Relaxed structures from a DFT study of interstitial H in amorphous In-Zn oxide (In:Zn = 5:1)

They can include metastable forms and reference structures, such as a clean host or a free molecule. Learned potentials proposed many of the starting structures, and made any amorphous part.

A periodic cell (HIn60O102Zn12, charge +1), relaxed in r2SCAN:
175
Lattice="13.2354 0 0 0 13.2354 0 0 0 13.2354" pbc="T T T"
O 10.946 2.991 0.107
O 3.342 4.352 0.108
Zn 0.013 6.322 0.341
In 6.814 6.239 0.392
O 0.752 11.687 0.471
In 7.668 13.097 0.596
O 8.34 1.843 0.663
In 12.896 3.036 0.803
O 4.826 6.916 0.845
O 9.042 8.537 0.813
O 11.306 10.466 0.88
O 5.616 12.891 0.889
O 6.693 4.163 1.102
In 4.046 8.904 1.107
O 11.204 6.223 1.164
O 0.171 1.009 1.284
Zn 4.862 3.643 1.262
O 1.598 6.337 1.33
In 11.139 8.431 1.273
O 3.444 2.187 1.481
In 12.113 12.358 1.476
O 1.732 9.396 1.712
O 4 10.927 1.704
O 6.317 9.347 1.76
Zn 2.419 4.697 1.869
In 1.951 11.429 2.199
O 10.513 0.029 2.415
In 4.63 0.773 2.356
In 7.831 2.963 2.42
O 0.962 3.581 2.403
O 7.022 6.643 2.537
O 7.673 12.177 2.522
In 8.1 8.463 2.621
In 1.667 1.612 2.84
O 11.5 3.562 2.78
O 4.155 4.689 2.82
In 1.345 7.636 2.865
In 5.911 11.069 2.911
In 10.526 5.498 2.982
O 12.405 8.146 3.02
O 2.785 13.092 2.982
In 4.991 6.527 3.064
O 3.542 8 3.191
O 5.951 2.227 3.305
O 0.044 11.784 3.274
O 8.763 4.521 3.437
In 10.822 1.742 3.56
O 9.537 7.314 3.749
O 8.724 1.706 3.87
In 9.335 12.221 3.856
O 13.038 1.653 4.046
O 10.478 10.482 4.014
In 12.551 9.985 4.156
O 5.258 12.869 4.217
Zn 4.336 3.491 4.338
In 13.025 3.854 4.299
O 0.968 5.842 4.334
O 7.74 9.653 4.268
O 3.06 2.116 4.388
H 4.307 12.931 4.435
In 7.922 6.029 4.594
O 5.011 10.136 4.625
O 1.151 8.777 4.682
In 6.965 1.04 4.81
O 11.459 5.385 4.889
O 5.926 6.66 5.027
In 3.168 9.132 4.981
In 12.867 13.086 5.095
O 10.785 0.211 5.169
In 12.679 7.066 5.205
In 9.596 9.094 5.323
O 7.941 12.553 5.452
In 6.357 8.678 5.597
O 3.819 4.789 5.69
O 11.635 8.702 5.834
O 13.04 11.128 5.937
Zn 2.276 1.969 6.09
O 8.257 7.711 6.13
O 11.244 2.964 6.189
O 0.868 3.482 6.185
In 1.869 5.345 6.214
O 1.303 0.32 6.253
Zn 10.185 4.563 6.283
Zn 5.063 11.261 6.272
O 6.379 2.306 6.362
O 8.183 4.921 6.4
O 4.111 8.061 6.52
O 3.144 10.616 6.577
In 10.232 1.244 6.931
In 4.833 6.084 6.94
O 0.257 6.483 7.064
O 6.571 10.091 7.064
In 1.54 11.77 7.155
O 9.794 10.327 7.26
In 11.947 10.059 7.435
In 7.972 11.677 7.38
O 5.596 12.533 7.62
In 5.257 1.302 7.763
O 3.328 1.977 7.768
In 12.793 2.848 7.764
O 12.107 0.861 7.875
In 7.242 3.617 7.854
O 10.305 5.734 7.904
In 8.367 6.646 7.886
O 2.867 5.703 8.05
Zn 3.616 9.212 7.995
O 9.014 0.07 8.111
O 9.21 2.84 8.221
O 6.202 7.148 8.208
O 5.298 4.482 8.47
In 12.113 6.401 8.609
O 0 11.291 8.567
O 11.527 8.551 8.904
Zn 6.673 9.156 8.862
O 2.76 12.261 8.96
In 3.303 3.81 9.065
O 1.205 2.813 9.166
O 6.589 1.897 9.286
O 12.122 4.205 9.311
O 4.906 9.857 9.346
Zn 4.732 11.795 9.274
O 7.902 5.144 9.36
O 8.393 8.095 9.435
O 2.277 8.992 9.41
In 9.668 9.782 9.408
O 7.786 10.848 9.431
In 2.184 0.971 9.563
In 9.935 4.309 9.648
In 2.142 6.88 9.624
In 8.674 1.359 9.737
In 11.886 13.014 9.669
In 5.979 5.957 9.979
O 0.154 6.757 10.228
In 1.371 10.985 10.153
O 10.656 11.442 10.231
O 10.725 1.338 10.394
O 3.7 2.158 10.413
O 4.18 7.048 10.51
O 0.602 13.126 10.564
O 2.368 4.988 10.696
Zn 5.56 1.283 10.906
In 0.473 4.014 10.858
O 10.585 6.033 10.881
Zn 7.418 11.979 10.92
O 5.464 12.551 10.918
In 12.164 8.316 10.984
In 3.945 9.123 11.071
O 8.919 3.123 11.176
O 13.151 10.102 11.321
In 8.923 7.244 11.383
O 10.181 8.995 11.459
O 8.127 0.439 11.587
O 2.7 10.755 11.764
O 5.854 5.164 11.87
O 7.038 7.766 12.065
O 1.039 2.453 12.272
In 10.486 11.05 12.294
In 10.037 1.419 12.399
In 7.235 3.477 12.368
In 3.673 6.115 12.401
O 2.949 0.297 12.467
O 5.524 2.277 12.528
In 3.285 2.391 12.537
O 5.206 9.984 12.549
In 0.858 0.28 12.627
O 12.802 4.748 12.61
O 2.801 8.146 12.624
O 8.271 11.291 12.682
In 4.292 11.946 12.726
In 10.612 4.948 12.767
O 8.604 5.517 12.755
O 11.31 12.975 12.777
O 12.717 8.081 13.044
In 1.08 9.61 12.976
In 7.225 9.551 13.095

A periodic cell (HIn60O102Zn12, charge +1), relaxed in HSE06:
175
Lattice="13.2354 0 0 0 13.2354 0 0 0 13.2354" pbc="T T T"
O 10.948 3.006 0.082
O 3.382 4.37 0.093
Zn 0.011 6.325 0.341
In 6.845 6.242 0.404
O 0.767 11.697 0.467
In 7.668 13.067 0.606
O 8.373 1.777 0.671
In 12.886 3.022 0.793
O 4.857 6.929 0.846
O 9.076 8.584 0.868
O 11.333 10.462 0.857
O 5.627 12.861 0.858
O 6.725 4.152 1.067
In 4.058 8.909 1.109
O 11.199 6.219 1.179
O 0.172 1.008 1.262
Zn 4.893 3.643 1.295
In 11.161 8.437 1.274
O 1.572 6.349 1.366
O 3.47 2.208 1.482
In 12.117 12.352 1.453
O 1.736 9.403 1.704
O 4.009 10.908 1.737
Zn 2.418 4.704 1.817
O 6.335 9.348 1.782
In 1.961 11.429 2.189
In 4.644 0.752 2.301
In 7.864 2.929 2.384
O 0.968 3.572 2.379
O 7.024 6.65 2.536
O 7.685 12.142 2.52
O 10.573 13.234 2.483
In 8.116 8.452 2.644
In 1.673 1.614 2.82
O 11.502 3.541 2.792
O 4.163 4.725 2.808
In 1.348 7.657 2.878
In 5.912 11.059 2.921
O 2.793 13.109 2.925
In 10.505 5.466 2.974
O 12.408 8.161 3.03
In 5.006 6.555 3.064
O 6.036 2.111 3.174
O 3.552 8.005 3.187
O 0.059 11.764 3.262
O 8.73 4.523 3.393
In 10.838 1.728 3.59
O 9.527 7.278 3.774
O 8.757 1.719 3.872
In 9.347 12.205 3.864
O 13.06 1.654 4.043
O 10.482 10.475 4.045
In 12.555 9.982 4.165
O 5.25 12.857 4.199
In 13.039 3.855 4.279
O 7.762 9.622 4.288
O 3.021 2.111 4.405
Zn 4.094 3.61 4.353
O 0.924 5.845 4.358
H 4.301 12.935 4.395
In 7.921 6.013 4.596
O 5.032 10.118 4.631
O 1.181 8.8 4.664
In 6.982 1.04 4.765
O 11.437 5.352 4.874
O 5.938 6.668 5.028
In 3.188 9.131 4.981
In 12.878 13.063 5.05
O 10.816 0.214 5.203
In 12.618 7.043 5.188
In 9.604 9.08 5.338
O 7.952 12.56 5.44
In 6.378 8.678 5.611
O 3.722 4.916 5.684
O 11.638 8.697 5.836
O 13.026 11.123 5.933
Zn 2.216 1.956 6.108
O 1.281 0.289 6.238
O 11.236 2.948 6.248
O 0.839 3.494 6.198
O 8.265 7.709 6.152
O 6.399 2.288 6.334
Zn 10.187 4.553 6.303
In 1.787 5.378 6.267
Zn 5.067 11.269 6.257
O 8.186 4.917 6.393
O 4.119 8.08 6.524
O 3.139 10.617 6.573
In 4.801 6.115 6.944
In 10.264 1.22 6.968
O 0.176 6.49 7.063
O 6.586 10.109 7.057
In 1.53 11.754 7.144
O 9.811 10.326 7.269
In 11.955 10.051 7.436
In 8.001 11.673 7.364
O 5.559 12.55 7.606
In 5.249 1.312 7.715
O 3.328 1.995 7.758
In 12.773 2.857 7.79
In 7.239 3.606 7.826
O 10.294 5.728 7.928
In 8.36 6.638 7.892
O 12.109 0.874 7.96
Zn 3.614 9.223 8.001
O 8.998 0.078 8.107
O 2.831 5.718 8.073
O 9.195 2.837 8.24
O 6.194 7.144 8.203
O 5.269 4.487 8.435
In 12.087 6.402 8.645
O 0.037 11.241 8.556
O 11.518 8.562 8.914
Zn 6.683 9.174 8.855
O 2.736 12.28 8.952
In 3.283 3.81 9.062
O 6.564 1.902 9.245
O 1.195 2.807 9.165
Zn 4.715 11.8 9.249
O 12.121 4.204 9.338
O 7.873 5.128 9.331
O 8.397 8.089 9.437
O 2.301 8.976 9.432
In 9.675 9.78 9.412
O 4.91 9.86 9.354
O 7.812 10.85 9.417
In 2.167 0.978 9.548
In 8.649 1.361 9.735
In 9.911 4.302 9.651
In 2.137 6.878 9.663
In 11.874 13.03 9.739
In 5.96 5.935 9.938
In 1.39 10.986 10.147
O 0.143 6.797 10.225
O 10.697 11.415 10.254
O 10.686 1.332 10.423
O 3.668 2.156 10.408
O 4.185 7.042 10.521
O 0.606 13.129 10.59
O 2.353 4.98 10.688
Zn 5.554 1.277 10.874
In 0.479 3.996 10.87
O 10.559 6.003 10.875
Zn 7.4 11.974 10.906
O 5.449 12.545 10.895
In 12.175 8.358 10.983
In 3.956 9.124 11.073
O 8.881 3.13 11.174
O 13.21 10.089 11.323
In 8.93 7.249 11.377
O 10.187 8.989 11.459
O 8.095 0.437 11.558
O 5.879 5.201 11.847
O 2.722 10.762 11.753
O 7.084 7.784 12.118
O 1.065 2.454 12.279
In 7.206 3.51 12.327
In 10.443 11.048 12.314
In 9.999 1.431 12.41
In 3.736 6.129 12.408
O 2.997 0.31 12.52
O 5.528 2.297 12.48
In 3.313 2.408 12.535
In 0.931 0.284 12.641
O 12.812 4.741 12.615
O 2.831 8.15 12.634
O 5.211 9.976 12.56
O 8.252 11.284 12.679
In 4.314 11.938 12.696
In 10.622 4.962 12.768
O 8.627 5.547 12.758
O 11.204 12.966 12.817
O 12.719 8.085 13.04
In 1.099 9.606 12.979
In 7.228 9.555 13.134

A periodic cell (HIn60O102Zn12, charge -1), relaxed in r2SCAN:
175
Lattice="13.2354 0 0 0 13.2354 0 0 0 13.2354" pbc="T T T"
O 10.945 2.983 0.106
O 3.42 4.306 0.153
In 6.816 6.21 0.395
Zn 13.233 6.321 0.354
O 0.71 11.673 0.393
In 7.63 13.088 0.577
O 8.306 1.845 0.661
In 12.885 3.01 0.821
O 4.831 6.899 0.844
O 9.02 8.51 0.803
O 11.273 10.441 0.857
O 6.684 4.143 1.114
In 4.039 8.883 1.095
O 5.62 12.834 1.086
O 11.191 6.212 1.155
O 0.182 0.986 1.263
O 1.597 6.31 1.319
In 11.129 8.414 1.254
Zn 4.882 3.552 1.4
In 12.086 12.358 1.418
O 3.509 2.113 1.585
O 3.936 10.906 1.616
O 1.679 9.361 1.672
O 6.302 9.356 1.749
Zn 2.446 4.685 1.854
In 1.91 11.399 2.123
In 7.808 2.946 2.445
O 0.991 3.568 2.39
O 7.876 12.017 2.384
O 10.664 0.137 2.5
O 7.011 6.646 2.539
In 8.092 8.483 2.622
In 4.56 0.679 2.668
In 1.669 1.606 2.841
O 11.544 3.576 2.761
O 4.137 4.687 2.877
In 1.349 7.613 2.854
In 5.982 11.134 2.865
In 10.534 5.488 2.992
O 12.398 8.078 3
O 2.669 13.039 2.996
In 4.976 6.529 3.078
O 3.518 7.998 3.175
O 13.225 11.661 3.167
O 5.901 2.291 3.39
O 8.767 4.499 3.462
O 9.525 7.297 3.73
O 8.684 1.606 3.787
In 10.806 1.838 3.761
In 9.423 12.242 3.806
O 10.47 10.423 3.956
O 13.112 1.667 4.114
In 12.523 9.911 4.144
In 13.07 3.877 4.268
O 7.731 9.663 4.266
O 5.466 12.782 4.26
Zn 4.325 3.47 4.401
O 0.994 5.822 4.35
O 3.012 2.089 4.483
O 4.988 10.112 4.526
In 7.909 6.045 4.588
O 1.137 8.748 4.666
In 6.974 0.98 4.818
O 11.479 5.364 4.9
In 12.893 12.97 4.879
O 5.913 6.691 5.029
In 3.141 9.19 4.967
O 10.864 0.072 5.186
In 12.692 7.043 5.215
In 9.581 9.115 5.333
H 1.517 12.874 5.291
O 8.147 12.612 5.497
In 6.31 8.73 5.581
O 3.824 4.819 5.713
O 10.882 2.789 5.789
O 11.616 8.665 5.832
O 12.999 11.092 5.916
Zn 4.977 11.556 5.926
O 8.244 7.727 6.114
Zn 2.271 1.953 6.193
O 0.773 3.513 6.218
Zn 10.14 4.483 6.235
In 1.873 5.322 6.266
O 6.516 2.292 6.384
O 8.149 4.95 6.404
O 4.091 8.121 6.513
O 3.107 10.746 6.497
In 10.089 1.15 6.853
In 4.828 6.141 6.962
O 6.546 10.125 7.031
O 0.307 6.529 7.072
In 1.497 12.005 7.054
O 9.811 10.317 7.261
O 1.233 0.861 7.434
In 11.978 10.045 7.434
In 7.935 11.655 7.364
O 5.58 12.539 7.538
O 3.528 2.196 7.741
In 5.345 1.31 7.753
O 10.337 5.679 7.843
O 11.845 0.93 7.947
In 12.972 2.636 7.855
In 7.257 3.649 7.886
In 8.408 6.649 7.858
Zn 3.611 9.38 7.93
O 2.899 5.714 8.084
O 8.911 0.059 8.152
O 9.21 2.841 8.226
O 6.233 7.186 8.197
O 5.36 4.561 8.511
O 0.002 11.36 8.522
In 12.145 6.322 8.582
Zn 6.663 9.162 8.798
O 11.551 8.506 8.879
O 2.804 12.223 8.939
In 3.406 3.846 9.155
Zn 4.745 11.807 9.219
O 6.6 1.928 9.329
O 1.32 2.987 9.251
O 12.142 4.13 9.273
O 4.916 9.873 9.325
In 2.178 0.999 9.372
O 7.962 5.191 9.385
O 8.428 8.075 9.415
O 2.301 9.009 9.368
In 9.675 9.766 9.386
O 7.785 10.813 9.421
In 9.977 4.271 9.63
In 2.184 6.918 9.628
In 11.879 12.999 9.691
In 8.679 1.364 9.762
In 6.047 6.034 10.007
In 1.403 11.01 10.09
O 0.183 6.69 10.211
O 10.669 11.403 10.233
O 3.678 2.097 10.441
O 10.705 1.302 10.463
O 4.236 7.079 10.514
O 0.618 13.167 10.546
O 2.45 5.063 10.782
Zn 5.52 1.243 10.884
In 0.534 4.073 10.897
O 10.614 5.999 10.867
In 12.173 8.273 10.948
Zn 7.39 11.957 10.895
O 5.451 12.518 10.921
In 3.956 9.146 11.045
O 8.913 3.126 11.189
O 13.209 10.035 11.226
In 8.935 7.204 11.348
O 10.189 8.954 11.443
O 8.09 0.418 11.606
O 2.706 10.761 11.748
O 5.865 5.137 11.862
O 7.038 7.719 12.025
O 1.08 2.478 12.322
In 10.408 11.013 12.291
In 9.996 1.412 12.443
In 7.212 3.434 12.376
In 3.7 6.077 12.392
O 5.543 2.202 12.532
O 5.22 9.967 12.534
In 0.918 0.293 12.6
O 2.992 0.272 12.61
In 3.333 2.345 12.598
O 12.8 4.743 12.622
O 2.813 8.129 12.597
O 8.228 11.245 12.626
In 10.61 4.928 12.761
O 8.614 5.519 12.759
In 4.312 11.923 12.802
O 11.182 12.931 12.798
In 1.096 9.593 12.914
O 12.707 8.067 13.013
In 7.216 9.504 13.078

A periodic cell (HIn60O102Zn12, charge -1), relaxed in HSE06:
175
Lattice="13.2354 0 0 0 13.2354 0 0 0 13.2354" pbc="T T T"
O 10.949 2.994 0.085
O 3.426 4.323 0.135
In 6.831 6.213 0.392
Zn 13.233 6.321 0.353
O 0.714 11.683 0.384
In 7.636 13.076 0.581
O 8.304 1.821 0.673
In 12.877 2.995 0.811
O 4.847 6.912 0.834
O 9.053 8.558 0.847
O 11.303 10.438 0.833
O 6.698 4.141 1.092
In 4.049 8.89 1.084
O 5.629 12.827 1.07
O 0.177 0.983 1.242
O 11.188 6.21 1.172
In 11.152 8.421 1.25
Zn 4.885 3.577 1.398
O 1.572 6.315 1.355
In 12.084 12.354 1.407
O 3.513 2.135 1.578
O 3.934 10.905 1.603
O 1.684 9.372 1.659
Zn 2.437 4.685 1.837
O 6.315 9.374 1.768
In 1.913 11.405 2.106
In 7.801 2.94 2.436
O 0.977 3.558 2.374
O 7.883 12.027 2.394
O 7.008 6.655 2.525
O 10.738 0.1 2.599
In 4.565 0.685 2.624
In 8.1 8.47 2.633
In 1.661 1.608 2.842
O 11.526 3.559 2.782
O 4.141 4.716 2.866
In 1.354 7.64 2.854
In 5.991 11.144 2.869
O 2.672 13.057 2.946
In 10.516 5.468 2.991
O 12.406 8.1 2.999
In 4.984 6.551 3.067
O 3.531 8.013 3.165
O 0 11.641 3.155
O 5.909 2.275 3.36
O 8.736 4.509 3.44
O 9.513 7.271 3.745
O 8.683 1.61 3.776
In 10.793 1.837 3.8
In 9.428 12.226 3.829
O 10.48 10.422 3.995
O 13.113 1.666 4.118
In 12.532 9.907 4.152
O 5.456 12.794 4.224
In 13.066 3.872 4.261
O 7.757 9.633 4.276
Zn 4.269 3.498 4.385
O 0.975 5.81 4.367
O 2.98 2.107 4.48
O 5.005 10.119 4.536
In 7.904 6.044 4.594
O 1.163 8.754 4.654
In 6.978 0.972 4.795
In 12.858 12.954 4.835
O 11.472 5.36 4.886
O 5.922 6.713 5.018
In 3.162 9.188 4.967
O 10.855 0.078 5.241
In 12.683 7.027 5.212
In 9.596 9.089 5.338
H 1.476 12.888 5.287
O 8.11 12.578 5.471
In 6.333 8.743 5.586
O 3.797 4.858 5.706
O 10.862 2.789 5.804
O 11.632 8.654 5.831
O 12.983 11.095 5.91
Zn 4.956 11.582 5.906
O 8.257 7.721 6.131
Zn 2.25 1.953 6.196
O 0.752 3.515 6.23
Zn 10.147 4.497 6.242
In 1.849 5.318 6.277
O 6.533 2.273 6.373
O 8.151 4.951 6.402
O 4.094 8.127 6.511
O 3.087 10.749 6.486
In 10.125 1.167 6.9
In 4.813 6.153 6.951
O 6.583 10.121 7.038
In 1.473 12.004 7.042
O 0.275 6.508 7.069
O 9.829 10.305 7.271
In 7.971 11.644 7.348
O 1.239 0.85 7.447
In 11.981 10.041 7.428
O 5.537 12.55 7.521
In 5.344 1.316 7.73
O 3.533 2.2 7.731
In 12.986 2.648 7.882
In 7.261 3.639 7.867
O 10.335 5.679 7.865
In 8.403 6.642 7.864
Zn 3.609 9.386 7.928
O 11.857 0.959 8.013
O 8.896 0.073 8.133
O 2.885 5.712 8.086
O 6.227 7.167 8.191
O 9.205 2.84 8.25
O 5.346 4.547 8.488
O 0.017 11.335 8.514
In 12.141 6.32 8.596
Zn 6.675 9.169 8.798
O 11.552 8.516 8.882
O 2.788 12.219 8.942
In 3.396 3.834 9.142
Zn 4.735 11.804 9.206
O 6.59 1.92 9.304
O 1.322 2.976 9.265
O 12.147 4.131 9.291
O 4.92 9.868 9.328
In 2.174 0.988 9.369
O 7.943 5.174 9.36
O 8.433 8.067 9.42
O 2.32 8.989 9.377
In 9.686 9.761 9.393
O 7.816 10.819 9.415
In 9.965 4.271 9.636
In 2.187 6.91 9.635
In 11.877 13 9.728
In 8.66 1.355 9.763
In 6.028 5.998 9.969
In 1.416 11.004 10.081
O 0.18 6.723 10.198
O 10.702 11.381 10.258
O 3.66 2.091 10.432
O 10.668 1.267 10.486
O 4.244 7.072 10.518
O 0.614 13.165 10.566
O 2.447 5.062 10.77
Zn 5.516 1.237 10.873
In 0.548 4.06 10.911
O 10.59 5.97 10.87
In 12.187 8.303 10.941
Zn 7.373 11.949 10.893
O 5.438 12.509 10.914
In 3.962 9.142 11.043
O 8.887 3.124 11.188
O 0.02 10.022 11.222
In 8.942 7.207 11.349
O 10.198 8.944 11.441
O 8.058 0.42 11.597
O 2.719 10.757 11.74
O 5.89 5.161 11.845
O 7.082 7.739 12.076
O 1.097 2.477 12.327
In 10.374 11.011 12.308
In 9.96 1.432 12.447
In 7.198 3.448 12.36
In 3.732 6.086 12.384
O 5.536 2.232 12.498
O 5.223 9.957 12.537
In 0.968 0.295 12.609
O 3.025 0.279 12.625
In 3.347 2.356 12.593
O 12.809 4.735 12.623
O 2.832 8.129 12.6
O 8.211 11.241 12.631
In 10.619 4.941 12.77
O 8.633 5.54 12.768
In 4.32 11.911 12.794
In 1.113 9.592 12.911
O 11.057 12.928 12.87
O 12.712 8.067 13.003
In 7.217 9.511 13.11

A periodic cell (HIn60O102Zn12, charge -1), relaxed in r2SCAN:
175
Lattice="13.2354 0 0 0 13.2354 0 0 0 13.2354" pbc="T T T"
O 10.945 2.989 0.085
O 3.371 4.323 0.147
Zn 0.009 6.324 0.342
In 6.814 6.23 0.397
O 0.734 11.688 0.447
In 7.636 13.117 0.608
O 8.314 1.873 0.667
In 12.896 3.036 0.771
O 4.829 6.919 0.848
O 9.037 8.544 0.83
O 11.298 10.457 0.878
O 6.654 4.16 1.102
In 4.063 8.916 1.108
O 5.611 12.881 1.06
O 11.209 6.218 1.152
O 0.164 1.011 1.256
O 1.596 6.344 1.33
In 11.139 8.426 1.282
Zn 4.852 3.581 1.396
O 3.491 2.107 1.519
In 12.102 12.358 1.451
O 3.941 10.943 1.642
O 1.686 9.393 1.718
O 6.299 9.367 1.785
Zn 2.428 4.718 1.884
In 1.919 11.423 2.188
O 10.563 0.066 2.428
In 7.81 2.999 2.433
O 0.956 3.598 2.365
O 7.873 12.021 2.394
O 7.029 6.663 2.532
In 8.107 8.496 2.649
In 4.541 0.732 2.664
In 1.648 1.63 2.804
O 11.502 3.58 2.769
O 4.132 4.727 2.864
In 1.353 7.638 2.876
In 5.977 11.153 2.873
In 10.523 5.513 2.983
O 12.41 8.123 3.026
In 5 6.555 3.073
O 2.651 13.065 3.083
O 3.548 8.031 3.185
O 0.004 11.762 3.255
O 5.922 2.35 3.358
O 8.757 4.544 3.447
In 10.83 1.771 3.587
O 9.559 7.326 3.714
O 8.727 1.717 3.821
In 9.39 12.215 3.845
O 13.05 1.669 4.022
O 10.487 10.455 4.038
O 5.541 12.84 4.131
In 12.551 9.964 4.17
O 3.053 2.179 4.334
In 13.041 3.864 4.279
O 0.973 5.84 4.339
O 7.747 9.675 4.293
Zn 4.42 3.502 4.387
In 7.924 6.064 4.608
O 4.99 10.239 4.625
O 1.164 8.773 4.686
In 7.006 1.021 4.789
O 11.454 5.363 4.894
O 5.925 6.729 5.024
In 3.18 9.187 4.977
In 12.892 13.082 5.048
O 10.831 0.213 5.154
In 12.665 7.048 5.215
In 9.575 9.139 5.407
O 8.14 12.65 5.523
In 6.306 8.785 5.611
O 3.838 4.802 5.711
O 11.648 8.697 5.846
Zn 4.717 11.88 5.824
O 13.069 11.139 5.924
Zn 2.344 1.918 6.058
O 8.292 7.654 6.096
H 3.988 0.156 6.164
O 11.192 2.91 6.17
O 0.862 3.472 6.164
In 1.87 5.321 6.226
O 6.348 2.287 6.319
Zn 10.141 4.513 6.274
O 1.173 0.427 6.368
O 8.139 4.882 6.393
O 4.137 8.114 6.514
O 3.11 10.659 6.548
In 10.188 1.163 6.928
In 4.836 6.128 6.942
O 0.242 6.452 7.067
In 1.554 11.836 7.147
O 6.88 9.911 7.153
O 9.873 10.34 7.289
In 11.998 10.055 7.446
In 7.896 11.688 7.417
In 5.16 1.121 7.55
O 5.781 12.378 7.632
In 12.782 2.807 7.728
O 3.315 2.052 7.792
In 7.168 3.551 7.843
O 12.047 0.858 7.919
O 10.292 5.696 7.886
In 8.348 6.612 7.868
O 2.868 5.729 8.048
Zn 3.673 9.32 7.966
O 9.156 2.789 8.204
O 6.205 7.127 8.232
O 9.068 13.22 8.201
O 5.285 4.498 8.483
In 12.096 6.365 8.617
O 0.046 11.287 8.562
O 11.553 8.525 8.905
Zn 6.725 9.12 8.911
O 2.808 12.289 8.954
In 3.319 3.819 9.068
O 6.512 1.795 9.164
O 1.171 2.823 9.161
Zn 4.824 11.774 9.244
O 12.1 4.178 9.291
O 7.887 5.103 9.343
O 8.443 8.042 9.435
O 2.324 9.007 9.392
O 4.95 9.837 9.363
In 9.68 9.773 9.396
In 2.178 0.995 9.526
O 7.82 10.813 9.525
In 9.907 4.262 9.621
In 2.158 6.904 9.626
In 8.616 1.333 9.736
In 11.855 13.018 9.702
In 5.984 5.938 9.985
In 1.422 10.997 10.14
O 0.164 6.742 10.222
O 10.721 11.388 10.258
O 10.687 1.344 10.412
O 3.652 2.174 10.443
O 4.19 7.042 10.532
O 0.606 13.135 10.551
O 2.375 4.999 10.701
Zn 5.503 1.278 10.794
In 0.478 4.012 10.842
O 10.572 5.987 10.862
O 5.447 12.537 10.947
In 12.181 8.321 10.975
Zn 7.386 11.969 10.954
In 3.967 9.129 11.076
O 8.867 3.105 11.161
O 13.217 10.07 11.29
In 8.932 7.226 11.378
O 10.194 8.968 11.468
O 8.116 0.431 11.614
O 2.726 10.76 11.774
O 5.849 5.15 11.877
O 7.05 7.756 12.073
O 1.048 2.46 12.276
In 10.431 11.035 12.311
In 10.003 1.417 12.405
In 7.204 3.438 12.384
In 3.682 6.087 12.412
O 2.958 0.286 12.499
O 5.54 2.204 12.465
In 0.879 0.283 12.61
In 3.333 2.362 12.577
O 12.805 4.755 12.594
O 2.814 8.143 12.629
O 5.224 9.982 12.564
O 8.255 11.279 12.681
In 10.613 4.944 12.754
O 8.607 5.511 12.769
In 4.314 11.962 12.802
O 11.258 12.962 12.775
O 12.716 8.082 13.04
In 1.104 9.602 12.965
In 7.232 9.54 13.117
